Relaxed surfaces of IrSbSe (P213)

Miller indices refer to the conventional cell with roughly a = 6.2 Å. A slab's termination, or an adsorbate's site, needn't be the most stable one. Unless it was free, the lattice is the bulk crystal's, which may come from another functional.

A (100) slab (8 Ir, 8 Sb and 8 Se atoms), relaxed in RPBE:
24
Lattice="6.3036 0 0 0 6.3036 0 0 0 25.3481" pbc="T T F"
Sb 2.241 0.926 7.139
Se 0.741 4.015 7.247
Ir 6.28 6.26 8.04
Ir 2.983 3.188 8.199
Se 3.868 5.57 8.605
Sb 5.463 2.382 8.689
Sb 0.792 5.459 10.328
Se 2.369 2.326 10.351
Ir 0.006 3.077 11.119
Ir 3.173 6.302 11.051
Se 5.534 0.721 11.846
Sb 3.927 3.9 11.881
Sb 2.377 0.748 13.467
Se 0.769 3.872 13.502
Ir 6.298 6.228 14.229
Ir 3.131 3.15 14.297
Sb 5.512 2.307 15.02
Se 3.934 5.477 14.997
Se 2.436 2.419 16.743
Sb 0.841 5.533 16.659
Ir 3.321 0.036 17.149
Ir 0.024 3.109 17.308
Se 5.563 0.863 18.101
Sb 4.063 4.078 18.209

A (100) slab with H added as an adsorbate (1 H, 8 Ir, 8 Sb and 8 Se atoms, net moment 0.4 μB), relaxed in RPBE with the first 16 atoms held:
25
Lattice="6.3036 0 0 0 6.3036 0 0 0 25.3481" pbc="T T F"
Sb 2.241 0.926 5.889
Se 0.741 4.015 5.997
Ir 6.28 6.26 6.79
Ir 2.983 3.188 6.949
Sb 5.463 2.382 7.439
Se 3.868 5.57 7.355
Se 2.369 2.326 9.101
Sb 0.792 5.459 9.078
Ir 3.173 6.302 9.801
Ir 0.006 3.077 9.869
Se 5.534 0.721 10.596
Sb 3.927 3.9 10.631
Sb 2.377 0.748 12.217
Se 0.769 3.872 12.252
Ir 3.131 3.15 13.047
Ir 6.298 6.228 12.979
Sb 5.503 2.296 13.743
Se 3.933 5.524 13.743
Se 2.377 2.394 15.429
Sb 0.76 5.516 15.463
Ir 3.175 0.049 16.122
Ir 6.281 3.044 16.066
Se 5.5 0.819 16.914
Sb 4.011 4.03 16.864
H 2.639 0.467 17.568

A (100) slab with H added as an adsorbate (1 H, 8 Ir, 8 Sb and 8 Se atoms, net moment 0.3 μB), relaxed in RPBE with the first 16 atoms held:
25
Lattice="6.3036 0 0 0 6.3036 0 0 0 25.3481" pbc="T T F"
Sb 2.241 0.926 5.889
Se 0.741 4.015 5.997
Ir 6.28 6.26 6.79
Ir 2.983 3.188 6.949
Sb 5.463 2.382 7.439
Se 3.868 5.57 7.355
Se 2.369 2.326 9.101
Sb 0.792 5.459 9.078
Ir 3.173 6.302 9.801
Ir 0.006 3.077 9.869
Se 5.534 0.721 10.596
Sb 3.927 3.9 10.631
Sb 2.377 0.748 12.217
Se 0.769 3.872 12.252
Ir 3.131 3.15 13.047
Ir 6.298 6.228 12.979
Sb 5.513 2.296 13.742
Se 3.93 5.494 13.738
Sb 0.796 5.51 15.449
Se 2.381 2.347 15.465
Ir 3.234 0.048 15.999
Ir 0.017 3.048 16.077
Sb 4.017 4.02 16.799
Se 5.505 0.824 16.905
H 3.542 3.56 18.405

A (100) slab with H added as an adsorbate (1 H, 8 Ir, 8 Sb and 8 Se atoms), relaxed in RPBE with the first 16 atoms held:
25
Lattice="6.3036 0 0 0 6.3036 0 0 0 25.3481" pbc="T T F"
Sb 2.241 0.926 5.889
Se 0.741 4.015 5.997
Ir 6.28 6.26 6.79
Ir 2.983 3.188 6.949
Sb 5.463 2.382 7.439
Se 3.868 5.57 7.355
Se 2.369 2.326 9.101
Sb 0.792 5.459 9.078
Ir 3.173 6.302 9.801
Ir 0.006 3.077 9.869
Se 5.534 0.721 10.596
Sb 3.927 3.9 10.631
Sb 2.377 0.748 12.217
Se 0.769 3.872 12.252
Ir 3.131 3.15 13.047
Ir 6.298 6.228 12.979
Sb 5.5 2.28 13.707
Se 3.923 5.497 13.777
Sb 0.85 5.594 15.44
Se 2.418 2.433 15.541
H 5.116 4.094 15.459
Ir 3.283 0.051 16.014
Ir 6.276 3.16 16.033
Se 5.521 0.875 16.892
Sb 3.907 4.071 17.16
